Relaxed structures: β-Al0.75In0.5Ga0.75O3/β-Ga2O3 on β-Al0.5Ga1.5O3(010)

Each layer is strained to the substrate's lattice, and an alloy is one ordered cell. In a superlattice, the layers' middles were held while the interfaces relaxed.

A superlattice of the two layers (Al11Ga38In7O84), relaxed in r2SCAN:
140
Lattice="5.761 0 0 -2.9107 11.788 0 0 0 21.6721" pbc="T T T"
O 0.046 5.859 0.026
O 2.808 6.056 0.029
Al 4.306 0.993 0.091
O 0.118 1.815 0.104
O 2.724 1.847 0.08
O 0.143 9.819 0.072
O 2.662 9.927 0.108
Ga -1.467 10.738 0.054
O -1.316 7.941 1.426
Ga 2.865 7.085 1.537
O 1.334 8.09 1.502
O 4.293 0.074 1.606
Al 1.292 1.767 1.621
O 1.479 3.679 1.567
O 4.297 3.848 1.565
Ga 0.039 4.819 1.551
Al 1.511 10.02 1.608
O -1.447 11.744 1.582
Al 4.301 0.986 3.148
O 2.704 1.822 3.131
In 2.938 3.971 3.123
O 2.857 6.106 3.117
In -0.084 7.824 3.105
O 0.195 9.955 3.14
O 2.653 9.958 3.142
Ga -1.472 10.782 3.139
O 0.143 1.759 3.153
O 0.105 5.728 3.156
O 4.308 0.116 4.704
Al 1.262 1.73 4.704
O 1.462 3.632 4.704
O 4.262 3.807 4.704
Ga 0.012 4.748 4.704
Ga 2.848 7.043 4.704
O -1.407 8.007 4.704
O 1.386 8.141 4.704
Al 1.551 10.08 4.704
O -1.455 11.729 4.704
Al 4.303 0.977 6.273
O 0.142 1.758 6.273
O 2.701 1.8 6.273
In 2.926 3.928 6.273
O 0.072 5.72 6.273
O 2.81 6.063 6.273
In -0.065 7.84 6.273
O 0.203 9.973 6.273
O 2.647 10.001 6.273
Ga -1.464 10.787 6.273
O 4.301 0.09 7.825
Al 1.285 1.75 7.81
O 1.484 3.647 7.849
Ga 0.018 4.735 7.834
Ga 2.846 7.057 7.834
Al 1.54 10.047 7.827
O -1.455 11.735 7.845
O 4.255 3.81 7.852
O -1.402 8.014 7.854
O 1.365 8.127 7.85
O 0.112 1.811 9.333
Al 4.298 0.982 9.356
O 2.722 1.845 9.363
O 0.042 5.689 9.405
O 2.821 6.102 9.406
O 0.189 9.925 9.407
O 2.651 9.941 9.389
Ga -1.473 10.76 9.392
In 2.962 3.984 9.458
In -0.096 7.791 9.457
O 4.297 0.061 10.882
Ga 1.283 1.806 10.909
Al 1.51 9.999 10.92
O 1.527 3.779 11.048
Ga -0.001 4.802 11.026
Ga 2.845 7.008 11.02
O 1.336 8.061 11.047
O -1.428 11.721 10.957
O 4.212 3.881 11.125
O -1.353 7.91 11.119
O 2.651 9.927 12.426
Ga 4.299 1.028 12.455
O 0.144 1.893 12.483
O 2.726 2.003 12.517
O 0.048 5.888 12.505
O 2.808 5.916 12.499
O 0.137 9.803 12.458
Ga -1.473 10.721 12.486
Ga 2.95 3.969 12.563
Ga -0.086 7.826 12.554
O 4.273 0.054 14.024
Ga 1.332 1.848 14.016
O 1.561 3.848 14.037
Ga -0.006 4.843 14.028
Ga 2.864 6.947 14.026
O -1.313 7.86 14.049
O 1.294 7.952 14.03
Ga 1.521 9.942 14.011
O -1.438 11.723 14.028
O 4.165 3.953 14.058
Ga 4.314 1.062 15.561
O 0.147 1.951 15.561
O 2.735 2.038 15.561
Ga 2.963 4.017 15.561
O 0.026 5.851 15.561
O 2.824 5.937 15.561
Ga -0.113 7.771 15.561
O 0.115 9.75 15.561
O 2.703 9.837 15.561
Ga -1.464 10.726 15.561
O 4.279 0.043 17.088
Ga 1.342 1.877 17.088
O 1.57 3.856 17.088
O 4.158 3.943 17.088
Ga -0.009 4.832 17.088
Ga 2.859 6.956 17.088
O -1.308 7.845 17.088
O 1.28 7.932 17.088
Ga 1.508 9.911 17.088
O -1.429 11.744 17.088
Ga 4.298 1.044 18.645
O 0.151 1.892 18.625
O 2.726 2.02 18.62
Ga 2.954 3.997 18.579
O 0.057 5.892 18.597
O 2.829 5.948 18.636
Ga -0.102 7.808 18.603
O 0.121 9.772 18.621
O 2.689 9.85 18.642
Ga -1.47 10.728 18.615
O 4.246 3.915 19.997
O 1.517 3.802 20.076
Ga 0.014 4.881 20.119
Ga 2.874 7.016 20.137
O -1.283 7.881 20.135
O 4.286 0.093 20.229
Ga 1.28 1.81 20.197
O 1.29 7.982 20.161
Ga 1.519 9.972 20.198
O -1.437 11.703 20.16
In 2.98 3.97 21.647
Ga -0.071 7.834 21.645
